Relaxed surfaces of BaMg12 (I4/mmm)

Miller indices refer to the conventional cell with roughly a = 10.6 Å, c = 5.9 Å. A slab's termination, or an adsorbate's site, needn't be the most stable one. Unless it was free, the lattice is the bulk crystal's, which may come from another functional.

A (101) slab (2 Ba and 24 Mg atoms), relaxed in PBEsol with the first 12 atoms held:
26
Lattice="7.9874 0 0 1.1035 7.9108 0 0 0 25.7399" pbc="T T F"
Ba 0 0 11.229
Mg 3.994 0 11.229
Mg 5.538 2.814 11.229
Mg 0.552 3.955 11.229
Mg 3.553 5.096 11.229
Mg 6.47 5.63 12.673
Mg 2.449 2.131 13.067
Mg 5.366 0.784 13.812
Mg 7.436 2.995 13.812
Mg 1.518 5.207 13.812
Mg 3.994 6.951 13.812
Mg 4.435 3.859 14.557
Mg 4.533 3.945 8.271
Mg 5.263 0.884 8.639
Mg 7.534 2.795 8.638
Mg 1.603 5.091 8.639
Mg 3.809 7.076 8.638
Mg 6.584 5.73 9.509
Mg 2.55 2.219 9.682
Mg 0.368 0.32 14.961
Mg 3.36 0.934 16.15
Mg 1.389 3.199 16.15
Ba 6.84 5.952 16.439
Mg 6.349 2.049 16.503
Mg 2.907 6.005 16.503
Mg 4.039 3.515 17.631

A (111) slab (5 Ba and 60 Mg atoms), relaxed in PBEsol with the first 24 atoms held:
65
Lattice="12.051 0 0 -2.9256 11.6905 0 0 0 26.7187" pbc="T T F"
Ba 3.1 6.987 11.866
Mg 5.879 1.471 12.535
Mg 9.125 5.63 12.535
Mg 0.549 1.645 12.888
Mg 7.663 10.758 12.888
Mg 0.087 4.635 13.025
Mg 6.113 4.635 13.025
Mg -1.376 10.481 13.025
Mg 4.65 10.481 13.025
Mg -0.375 7.625 13.162
Mg 1.637 10.203 13.162
Mg 3.1 3.64 13.515
Mg 6.347 7.8 13.515
Ba 9.125 2.284 14.184
Mg 3.1 0.927 14.852
Mg 8.979 8.458 14.852
Mg 1.637 6.055 15.206
Mg 3.649 8.632 15.206
Mg -1.376 5.777 15.343
Mg 4.65 5.777 15.343
Mg -2.838 11.622 15.343
Mg 3.187 11.622 15.343
Mg 5.651 2.922 15.479
Mg 7.663 5.499 15.479
Mg -0.135 3.882 8.189
Mg 5.327 10.879 8.189
Mg 2.892 2.28 8.297
Mg 9.088 2.313 8.321
Mg -1.427 8.27 8.267
Mg 7.616 8.331 8.297
Mg 0.756 11.067 8.267
Mg 1.633 8.132 8.442
Mg 2.648 5.333 8.567
Mg 4.595 7.827 8.567
Mg 5.963 1.447 9.058
Mg 9.169 5.555 9.058
Ba 12.03 0.017 9.412
Mg -0.183 6.208 10.336
Mg 3.059 10.361 10.336
Mg 4.568 3.784 10.513
Mg 6.563 6.341 10.513
Mg 1.58 3.494 10.724
Mg 7.584 3.487 10.726
Mg 6.12 9.309 10.724
Mg 0.07 9.352 10.687
Mg 8.601 0.654 10.88
Mg 10.579 3.188 10.88
Mg 3.222 0.825 11.2
Mg 9.108 8.364 11.2
Mg 0.333 3.067 15.732
Mg 6.231 10.623 15.732
Ba 0.198 9.253 16.626
Mg 3.032 3.718 16.988
Mg 6.255 7.846 16.988
Mg 7.636 1.443 17.515
Mg 9.579 3.932 17.515
Mg 10.603 1.13 17.615
Mg 1.619 0.984 17.765
Mg 4.649 1.058 17.78
Mg 3.195 6.913 17.777
Mg 9.228 6.924 17.78
Mg 8.564 9.881 17.765
Mg 0.325 5.389 17.885
Mg 3.977 10.067 17.885
Ba 6.148 4.608 18.745

A (321) slab (8 Ba and 96 Mg atoms), relaxed in PBEsol:
104
Lattice="15.8428 0 0 -2.4906 15.7795 0 0 0 26.2478" pbc="T T F"
Mg 6.007 15.224 7.978
Mg -1.872 15.539 8.204
Mg 3.441 4.257 8.839
Mg 2.015 11.994 8.755
Mg 13.556 0.011 8.893
Mg 12.602 7.997 8.885
Mg 5.042 12.649 9.037
Mg 10.733 1.047 9.127
Mg 3.004 1.139 9.091
Mg 0.23 2.802 9.118
Mg 9.521 8.769 9.13
Mg -1.134 10.702 9.138
Ba 8.826 12.771 9.147
Ba 10.258 4.979 9.184
Mg 6.402 5.103 9.216
Mg 1.284 8.764 9.201
Mg 14.055 5.329 9.366
Mg 4.238 7.363 9.422
Mg 12.633 13.106 9.352
Mg 3.274 15.352 9.461
Mg 7.945 1.975 9.599
Mg 6.648 9.584 9.629
Mg -0.013 13.778 9.971
Mg 1.241 5.79 10.104
Mg 13.026 2.577 10.382
Mg 3.797 10.229 10.435
Mg 11.727 10.428 10.406
Mg 5.166 2.501 10.606
Mg 6.422 14.881 11.059
Mg 7.843 7.073 11.178
Mg 2.268 2.958 11.505
Mg 0.97 10.854 11.465
Mg 3.201 13.244 11.631
Mg 9.521 15.641 11.631
Mg 10.903 7.762 11.674
Mg 6.03 11.749 11.746
Ba 15.802 0.062 11.8
Mg 7.424 3.972 11.811
Mg 4.492 5.413 11.756
Mg 13.937 11.888 11.829
Mg 3.753 0.181 11.912
Mg 15.215 3.959 11.876
Ba -1.251 7.96 11.889
Mg 8.911 10.335 11.939
Mg 10.235 2.509 11.987
Mg 2.474 8.017 11.97
Mg 12.404 4.943 12.234
Mg 11.06 12.817 12.166
Mg 6.994 0.845 12.616
Mg 5.669 8.66 12.58
Mg 0.344 13.338 13.062
Mg 8.208 13.276 13.058
Mg 1.616 5.378 13.186
Mg 9.595 5.44 13.189
Mg 13.3 2.092 13.632
Mg 12.133 10.056 13.668
Mg 5.399 13.773 14.013
Mg 6.743 5.899 14.082
Mg 10.058 0.428 14.261
Mg 0.698 2.755 14.336
Mg 8.892 8.381 14.309
Mg -0.514 10.7 14.278
Ba 4.492 2.875 14.448
Mg 3.866 6.828 14.419
Ba 3.211 10.757 14.359
Mg 10.379 14.745 14.436
Mg 2.588 14.757 14.372
Mg 11.773 6.967 14.502
Mg 13.311 13.303 14.492
Mg 8.282 3.075 14.616
Mg 14.602 5.472 14.617
Mg 6.9 10.954 14.573
Mg -0.308 15.758 14.743
Mg 0.99 7.862 14.783
Mg 9.96 11.643 15.069
Mg 11.381 3.835 15.189
Mg 15.127 0.436 15.642
Mg 6.076 8.289 15.842
Mg 14.005 8.487 15.813
Mg 7.268 0.36 15.865
Mg 0.719 12.927 16.144
Mg 1.973 4.938 16.277
Mg 12.348 0.961 16.649
Mg 11.155 9.132 16.619
Mg 14.529 3.365 16.786
Mg 13.565 11.353 16.825
Mg 5.17 5.61 16.896
Mg 3.747 13.388 16.882
Mg 0.676 9.953 17.047
Mg 11.401 13.613 17.032
Mg 4.221 0.135 17.13
Mg 9.561 1.89 17.121
Ba 8.977 5.946 17.101
Mg 3.094 8.014 17.11
Mg 8.282 9.947 17.118
Ba 7.544 13.737 17.064
Mg 1.447 1.798 17.156
Mg 12.761 6.067 17.211
Mg 6.737 2.925 17.354
Mg 5.201 10.719 17.363
Mg -1.481 14.459 17.409
Mg -0.055 6.723 17.492
Mg 3.832 3.178 18.044
Mg 11.796 3.492 18.269

A (100) slab (2 Ba and 24 Mg atoms), relaxed in PBEsol with the first 13 atoms held:
26
Lattice="5.9377 0 0 0 10.4867 0 0 0 24.7742" pbc="T T F"
Mg 2.969 5.243 10.118
Ba 0 0 11.631
Mg 2.969 2.312 11.631
Mg 0 3.731 11.631
Mg 0 6.756 11.631
Mg 2.969 8.175 11.631
Mg 2.969 5.243 13.143
Mg 2.969 0 13.943
Mg 1.484 2.622 14.253
Mg 4.453 2.622 14.253
Mg 1.484 7.865 14.253
Mg 4.453 7.865 14.253
Mg 0 5.243 14.562
Mg 0 0 8.175
Mg 0 5.243 8.83
Mg 1.471 2.632 8.98
Mg 4.467 2.632 8.98
Mg 1.471 7.855 8.98
Mg 4.467 7.855 8.98
Mg 2.969 0 9.349
Mg 0 0 15.56
Mg 2.969 1.538 16.732
Mg 2.969 8.949 16.732
Mg 0 2.917 16.914
Ba 2.969 5.243 16.907
Mg 0 7.57 16.914

A (211) slab (3 Ba and 36 Mg atoms), relaxed in PBEsol with the first 16 atoms held:
39
Lattice="7.9874 0 0 -3.3105 11.1064 0 0 0 27.3716" pbc="T T F"
Mg -0.552 3.501 11.58
Mg 1.787 9.055 11.58
Mg 2.449 2.491 12.111
Mg 1.346 5.971 12.359
Mg 4.263 7.511 12.392
Mg -0.689 8.415 13.203
Ba 0 0 13.42
Mg 3.994 0 13.42
Mg -1.655 5.553 13.42
Mg 5.366 2.691 13.638
Mg 0.414 3.596 14.449
Mg 3.331 5.135 14.482
Mg 2.228 8.615 14.73
Mg 2.89 2.052 15.261
Mg 5.229 7.605 15.261
Mg 0.242 6.595 15.791
Mg 4.019 4.912 7.998
Mg 6.346 3.307 8.806
Mg 3.45 2.099 9.047
Mg 1.437 4.313 9.492
Mg 0.536 1.386 9.737
Ba -1.105 6.991 9.704
Mg 2.854 6.996 9.693
Mg 4.35 9.653 10.119
Mg -0.657 10.622 10.71
Mg 5.563 1.004 10.868
Mg 4.388 4.587 11.164
Mg -0.864 10.091 15.93
Mg 5.441 0.57 15.996
Mg 0.422 1.455 16.902
Mg 4.083 9.643 17.04
Mg 1.832 4.14 17.206
Ba 5.771 4.103 17.155
Mg 3.098 6.808 17.289
Mg -1.617 7.715 18.004
Mg 1.148 9.265 17.977
Mg 3.428 1.397 18.166
Mg 6.302 0.579 18.944
Mg -1.868 10.529 19.037

A (110) slab (2 Ba and 24 Mg atoms), relaxed in PBEsol with the first 11 atoms held:
26
Lattice="5.9377 0 0 2.9688 7.4152 0 0 0 28.9956" pbc="T T F"
Mg 2.969 1.635 12.046
Mg 5.938 5.78 12.046
Ba 0 0 13.68
Mg 1.484 3.708 13.68
Mg 4.453 3.708 13.68
Mg 2.969 1.635 15.315
Mg 5.938 5.78 15.315
Mg 5.938 2.638 16.319
Mg 2.969 4.777 16.319
Mg 1.484 0 17.388
Mg 4.453 0 17.388
Mg 5.938 1.832 8.027
Mg 2.969 5.583 8.027
Mg 2.969 2.612 8.932
Mg 5.938 4.803 8.932
Mg 1.48 0 9.945
Mg 4.457 0 9.945
Mg 5.938 2.65 11.088
Mg 2.969 4.765 11.088
Mg 2.969 2.62 18.481
Mg 5.938 4.795 18.481
Mg 5.938 1.659 19.437
Mg 2.969 5.756 19.437
Ba 2.969 0 21.077
Mg 1.484 3.708 21.114
Mg 4.453 3.708 21.114

A (310) slab (8 Ba and 96 Mg atoms), relaxed in PBEsol:
104
Lattice="5.9377 0 0 0 33.1617 0 0 0 29.0647" pbc="T T F"
Mg 1.492 0.009 7.871
Mg 4.445 0.009 7.871
Mg 2.969 2.605 8.455
Mg 0 9.66 8.622
Mg 2.969 26.069 8.634
Mg 2.969 11.018 8.796
Mg 0 18.98 8.808
Mg 0 27.424 8.78
Mg 1.509 5.11 9.388
Mg 4.429 5.11 9.388
Mg 2.969 7.941 9.382
Mg 0 24.387 9.439
Ba 2.969 29.783 9.416
Mg 0 2.279 9.549
Ba 0 13.309 9.522
Mg 1.461 21.564 9.549
Mg 4.477 21.564 9.549
Mg 2.969 18.826 9.865
Mg 2.969 15.698 10.215
Mg 0 32.009 10.19
Mg 2.969 0.191 10.683
Mg 0 7.362 10.759
Mg 2.969 23.865 10.835
Mg 0 16.806 10.858
Mg 1.492 10.006 11.306
Mg 4.446 10.006 11.306
Mg 1.479 26.502 11.319
Mg 4.459 26.502 11.319
Mg 2.969 3.135 11.583
Mg 2.969 12.612 11.64
Mg 0 29.088 11.669
Mg 0 19.701 11.865
Mg 0 4.45 11.981
Mg 2.969 21.032 12.217
Mg 0 1.185 12.473
Mg 2.969 17.809 12.726
Ba 2.969 6.667 12.85
Mg 1.49 14.956 12.838
Mg 4.448 14.956 12.838
Mg 1.484 31.486 12.776
Mg 4.453 31.486 12.776
Ba 0 23.224 12.969
Mg 0 12.129 13.091
Mg 2.969 28.668 13.068
Mg 0 8.838 13.653
Mg 2.969 25.396 13.704
Mg 2.969 0.723 13.906
Mg 2.969 10.154 14.124
Mg 0 17.311 14.096
Mg 0 26.737 14.134
Mg 1.488 3.315 14.403
Mg 4.45 3.315 14.403
Mg 1.488 19.898 14.661
Mg 4.45 19.898 14.661
Mg 2.969 13.059 14.94
Mg 0 29.638 14.931
Mg 0 5.903 14.969
Mg 2.969 22.49 15.158
Mg 0 14.376 15.411
Mg 2.969 30.979 15.361
Mg 0 11.084 15.974
Mg 2.969 27.707 15.997
Ba 0 33.151 16.096
Mg 1.49 8.257 16.227
Mg 4.448 8.257 16.227
Ba 2.969 16.546 16.215
Mg 2.969 5.404 16.339
Mg 1.484 24.889 16.289
Mg 4.453 24.889 16.289
Mg 0 22.028 16.592
Mg 2.969 2.181 16.848
Mg 0 18.763 17.083
Mg 0 3.512 17.199
Mg 2.969 10.601 17.425
Mg 0 27.287 17.396
Mg 2.969 20.078 17.482
Mg 1.479 29.873 17.746
Mg 4.459 29.873 17.746
Mg 1.492 13.207 17.759
Mg 4.446 13.207 17.759
Mg 0 6.407 18.207
Mg 2.969 32.51 18.23
Mg 0 15.851 18.305
Mg 2.969 23.022 18.381
Mg 2.969 7.515 18.85
Mg 0 24.366 18.875
Mg 2.969 4.387 19.199
Mg 1.461 1.649 19.515
Mg 4.477 1.649 19.515
Ba 0 9.904 19.543
Mg 0 20.935 19.516
Ba 2.969 26.592 19.649
Mg 0 31.988 19.625
Mg 2.969 15.273 19.683
Mg 1.509 18.103 19.677
Mg 4.429 18.103 19.677
Mg 0 4.234 20.257
Mg 2.969 12.195 20.268
Mg 0 28.951 20.285
Mg 0 13.553 20.442
Mg 2.969 30.306 20.431
Mg 2.969 20.608 20.609
Mg 1.492 23.204 21.193
Mg 4.445 23.204 21.193

A (211) slab (6 Ba and 72 Mg atoms), relaxed in PBEsol:
78
Lattice="12.051 0 0 5.8511 14.7227 0 0 0 26.8408" pbc="T T F"
Mg 6.11 1.827 7.977
Mg 12.007 1.937 7.977
Mg 12.764 13.581 8.724
Mg 17.285 13.88 8.75
Mg 4.587 5.946 8.798
Mg 8.372 6.641 8.879
Mg 9.123 1.389 8.963
Mg 6.147 8.719 9.053
Mg 10.528 4.087 9.507
Mg 10.481 11.174 9.54
Mg 7.446 11.378 9.481
Ba 3.055 0.011 9.551
Mg 1.558 3.881 9.56
Ba 12.08 7.432 9.654
Mg 16.443 11.137 9.695
Mg 7.392 3.915 9.804
Mg 13.487 10.83 10.05
Mg 4.479 3.248 10.111
Mg 3.497 8.443 10.648
Mg 6.59 1.111 10.861
Mg 15.004 13.775 10.942
Mg 11.887 1.41 11.085
Mg 8.858 8.844 11.081
Mg 6.212 6.567 11.178
Mg 3.082 5.577 11.533
Mg 9.108 5.624 11.633
Mg 11.922 12.92 11.604
Mg 5.903 12.963 11.583
Mg 6.197 9.856 12.145
Mg 9.286 2.481 12.164
Mg 2.42 2.71 12.327
Mg 12.095 4.831 12.338
Mg 11.463 10.061 12.323
Mg 8.92 12.148 12.292
Mg 4.466 0.286 13.017
Mg 13.526 7.663 13.099
Mg 1.5 0.04 13.41
Ba 6.025 3.735 13.42
Mg 10.551 7.429 13.431
Mg 4.458 7.505 13.394
Ba 14.977 11.096 13.42
Mg 13.444 14.688 13.447
Mg 16.427 14.529 13.742
Mg 7.585 7.183 13.824
Mg 12.007 2.639 14.502
Mg 9.631 4.759 14.513
Mg 8.982 10.044 14.548
Mg 6.439 12.131 14.518
Mg 2.765 4.988 14.677
Mg 11.705 12.336 14.696
Mg 2.943 1.845 15.208
Mg 5.98 9.272 15.237
Mg 8.969 1.893 15.307
Mg 12 9.229 15.258
Mg 5.839 0.903 15.663
Mg 12.215 6.06 15.756
Mg 9.045 13.348 15.76
Mg 14.949 8.417 15.899
Mg 5.46 6.358 15.98
Mg 14.405 13.749 16.193
Mg 7.572 4.221 16.73
Mg 16.466 11.362 16.791
Mg 4.659 3.554 17.037
Mg 13.51 11.055 17.146
Ba 12.022 0.038 17.187
Mg 1.523 3.383 17.333
Mg 10.493 3.589 17.281
Ba 8.996 7.458 17.29
Mg 7.421 11.018 17.301
Mg 10.456 10.814 17.36
Mg 11.755 13.473 17.788
Mg 2.928 6.081 17.878
Mg 3.679 0.828 17.962
Mg 7.464 1.523 18.043
Mg 12.668 8.312 18.091
Mg 5.138 8.611 18.117
Mg 12.095 5.533 18.864
Mg 5.941 5.643 18.864

A (310) slab (4 Ba and 48 Mg atoms), relaxed in PBEsol with the first 19 atoms held:
52
Lattice="5.9377 0 0 2.9688 16.5809 0 0 0 28.5864" pbc="T T F"
Mg 5.938 14.388 12.143
Mg 5.938 11.128 12.651
Ba 0 0 12.874
Mg 1.484 8.29 12.874
Mg 4.453 8.29 12.874
Mg 2.969 5.453 13.098
Mg 2.969 2.193 13.605
Mg 2.969 10.68 13.997
Mg 5.938 3.539 14.054
Mg 4.453 13.265 14.532
Mg 7.422 13.265 14.532
Mg 5.938 6.409 15.011
Mg 5.938 15.85 15.068
Mg 2.969 7.755 15.459
Mg 2.969 4.496 15.967
Mg 1.484 1.658 16.19
Mg 4.453 1.658 16.19
Ba 5.938 9.949 16.19
Mg 2.969 15.401 16.414
Mg 4.445 9.941 7.936
Mg 7.431 9.94 7.937
Mg 2.968 2.931 8.59
Mg 2.969 12.515 8.556
Mg 5.937 4.299 8.755
Mg 5.936 1.234 9.394
Ba 2.968 6.616 9.454
Mg 4.432 14.988 9.5
Mg 7.443 14.99 9.498
Mg 5.939 12.173 9.701
Mg 5.937 8.833 10.286
Mg 2.969 0.692 10.774
Mg 2.969 10.138 10.766
Mg 1.478 3.337 11.263
Mg 4.458 3.337 11.263
Mg 5.936 5.919 11.699
Mg 2.968 13.052 11.703
Mg 2.965 12.13 16.955
Mg 5.932 13.474 17.305
Mg 5.94 4.008 17.411
Mg 1.478 6.609 17.807
Mg 4.46 6.608 17.806
Mg 2.964 9.265 18.338
Mg 5.952 16.399 18.251
Mg 5.949 0.942 18.846
Mg 2.928 14.365 19.269
Ba 2.974 3.329 19.552
Mg 4.459 11.597 19.607
Mg 7.379 11.597 19.601
Mg 5.931 8.726 19.697
Mg 5.939 5.633 20.319
Mg 5.897 14.205 20.323
Mg 2.971 6.975 20.483

A (321) slab (4 Ba and 48 Mg atoms), relaxed in PBEsol with the first 22 atoms held:
52
Lattice="7.9874 0 0 2.47 15.6491 0 0 0 26.2478" pbc="T T F"
Mg 10.043 13.462 11.396
Mg 5.538 0.387 11.642
Mg 4.263 7.058 11.664
Mg 7.436 2.97 11.818
Ba 4.677 10.795 11.818
Mg 8.671 10.795 11.818
Mg 1.346 5.554 11.994
Mg 5.091 14.532 11.972
Mg 7.298 8.128 12.24
Mg 2.449 2.114 12.571
Mg 6.332 5.397 13.124
Mg 7.567 13.222 13.124
Mg 2.228 8.681 13.676
Mg 5.366 2.667 14.008
Mg 3.331 5.241 14.254
Mg 2.056 11.912 14.276
Ba 0 0 14.43
Mg 3.994 0 14.43
Mg 5.229 7.825 14.43
Mg 8.402 3.737 14.584
Mg 7.126 10.408 14.606
Mg 5.091 12.982 14.851
Mg 4.046 3.461 8
Mg 9.091 14.741 8.749
Mg 4.251 8.825 8.879
Mg 6.43 2.167 9.099
Mg 2.906 5.956 9.148
Mg 1.952 11.352 9.119
Ba 6.868 5.979 9.175
Mg 4.181 13.538 9.188
Mg 7.136 9.813 9.339
Mg 3.544 0.674 9.375
Mg 1.539 3.278 9.644
Mg 7.115 12.957 10.043
Mg 1.708 8.378 10.42
Mg 0.617 0.532 10.494
Mg 4.435 3.897 11.119
Mg 8.241 6.922 15.14
Mg 4.103 10.21 15.704
Mg 2.92 2.458 15.82
Mg 8.068 13.524 16.238
Mg 3.105 7.513 16.584
Mg 9.153 10.06 16.751
Mg 5.41 1.125 16.87
Ba 5.72 4.862 17.062
Mg 1.696 4.959 17.103
Mg 6.391 8.568 17.084
Mg 3.074 12.555 17.155
Mg 5.14 15.061 17.173
Mg 0.368 2.254 17.376
Mg 6.156 11.617 17.46
Mg 10.047 15.102 18.062

A (321) slab (4 Ba and 48 Mg atoms), relaxed in PBEsol with the first 23 atoms held:
52
Lattice="7.9874 0 0 2.47 15.6491 0 0 0 25.6953" pbc="T T F"
Mg 2.228 8.681 11.065
Mg 5.366 2.667 11.396
Mg 3.331 5.241 11.642
Mg 2.056 11.912 11.664
Ba 0 0 11.818
Mg 3.994 0 11.818
Mg 5.229 7.825 11.818
Mg 8.402 3.737 11.972
Mg 7.126 10.408 11.994
Mg 5.091 12.982 12.24
Mg 8.23 6.968 12.571
Mg 2.89 2.427 13.124
Mg 4.125 10.252 13.124
Mg 8.008 13.536 13.676
Mg 3.159 7.521 14.008
Mg 5.366 1.117 14.276
Mg 9.112 10.095 14.254
Mg 1.787 4.854 14.43
Ba 5.78 4.854 14.43
Mg 3.022 12.679 14.43
Mg 6.195 8.591 14.584
Mg 4.919 15.263 14.606
Mg 0.414 2.188 14.851
Mg 1.839 8.311 7.949
Mg 0.414 0.557 8.175
Mg 4.333 3.991 8.784
Mg 10.081 13.424 8.875
Mg 5.322 0.603 9.069
Mg 7.391 3.092 9.097
Mg 4.226 7.036 9.087
Ba 4.696 10.766 9.175
Mg 8.676 10.754 9.164
Mg 1.333 5.594 9.415
Mg 5.044 14.534 9.378
Mg 7.315 8.111 9.623
Mg 2.385 2.133 10.001
Mg 7.532 13.213 10.452
Mg 6.351 5.418 10.573
Mg 6.028 11.755 15.154
Mg 8.741 7.29 15.843
Mg 9.842 15.097 15.783
Mg 3.348 2.717 16.2
Mg 8.853 12.367 16.583
Mg 6.937 15.032 16.798
Mg 3.311 5.854 16.915
Mg 6.29 2.101 17.058
Mg 8.502 4.318 17.126
Ba 3.545 9.657 17.059
Mg 7.489 9.755 17.103
Mg 4.198 13.444 17.082
Mg 6.186 6.882 17.364
Mg 1.42 0.866 17.486

A (112) slab (8 Ba and 96 Mg atoms), relaxed in PBEsol:
104
Lattice="7.9874 0 0 0 29.6608 0 0 0 26.8246" pbc="T T F"
Mg 3.793 0.053 7.976
Ba 7.953 0.065 7.992
Mg 4.421 7.339 8.217
Mg 1.696 5.691 8.633
Mg 1.694 8.992 8.59
Mg 1.657 20.618 8.603
Mg 1.663 24.015 8.628
Mg 2.336 27.1 9.136
Mg 2.344 2.662 9.232
Mg 7.411 3.81 9.23
Mg 7.379 10.829 9.211
Mg 2.3 17.575 9.211
Mg 7.383 18.7 9.167
Mg 7.426 25.974 9.186
Mg 2.307 11.988 9.258
Mg 4.397 19.538 9.845
Mg 4.42 10.007 9.87
Mg 5.306 16.439 9.946
Mg 4.359 25.054 9.934
Mg 4.405 4.728 9.95
Mg 5.304 13.128 9.972
Mg 5.359 28.089 10.047
Mg 5.356 1.659 10.069
Mg 2.859 14.79 10.442
Mg 3.096 22.286 10.524
Ba 6.91 22.298 10.559
Ba 6.972 7.365 10.743
Mg 2.877 0.029 10.817
Mg 2.873 7.384 10.807
Mg 0.289 13.217 11.113
Mg 0.295 16.38 11.097
Mg 0.357 1.628 11.343
Mg 0.369 28.079 11.314
Mg 1.315 19.602 11.673
Mg 1.339 24.931 11.695
Mg 1.345 4.755 11.791
Mg 1.319 10.031 11.767
Mg 6.332 11.132 12.018
Mg 6.331 18.48 11.973
Mg 6.354 25.989 12.03
Mg 6.352 3.709 12.085
Mg 3.301 12.186 12.443
Mg 3.291 17.45 12.404
Mg 3.304 27.046 12.534
Mg 3.319 2.633 12.561
Mg 4.284 20.622 12.755
Mg 4.297 23.868 12.811
Mg 4.298 5.797 12.929
Mg 4.283 9.036 12.876
Mg 1.779 22.249 13.241
Mg 1.801 14.827 13.252
Ba 5.775 14.826 13.37
Ba 5.786 29.656 13.455
Mg 1.794 7.419 13.584
Mg 1.773 29.657 13.572
Mg 7.262 20.627 13.896
Mg 7.278 23.867 13.948
Mg 7.264 9.038 14.014
Mg 7.277 5.792 14.07
Mg 0.269 12.216 14.291
Mg 0.254 17.464 14.264
Mg 0.282 2.62 14.42
Mg 0.273 27.017 14.382
Mg 5.209 18.539 14.74
Mg 5.207 11.159 14.794
Mg 5.229 25.962 14.806
Mg 5.23 3.65 14.852
Mg 2.229 19.585 15.034
Mg 2.235 10.1 15.129
Mg 2.255 24.861 15.057
Mg 2.258 4.771 15.151
Mg 3.205 13.248 15.511
Mg 3.216 16.459 15.482
Mg 3.278 1.549 15.728
Mg 3.285 28.048 15.711
Mg 0.697 14.86 16.007
Mg 0.7 22.214 16.018
Ba 4.588 22.195 16.082
Mg 0.477 7.456 16.301
Ba 4.651 7.467 16.266
Mg 0.715 29.62 16.382
Mg 6.202 13.258 16.777
Mg 6.205 16.489 16.755
Mg 6.255 1.609 16.878
Mg 7.202 10.224 16.89
Mg 7.156 19.559 16.874
Mg 6.257 27.959 16.853
Mg 7.164 4.708 16.98
Mg 7.141 24.838 16.955
Mg 1.273 2.744 17.614
Mg 4.135 11.143 17.638
Mg 1.229 17.492 17.592
Mg 4.15 18.64 17.595
Mg 4.182 25.66 17.614
Mg 1.267 26.818 17.567
Mg 4.178 3.87 17.658
Mg 1.238 12.27 17.688
Mg 1.917 5.788 18.221
Mg 1.911 9.185 18.197
Mg 1.878 20.521 18.191
Mg 1.879 23.822 18.235
Mg 7.14 22.17 18.607
Ba 3.608 14.895 18.832
Mg 7.767 14.883 18.848
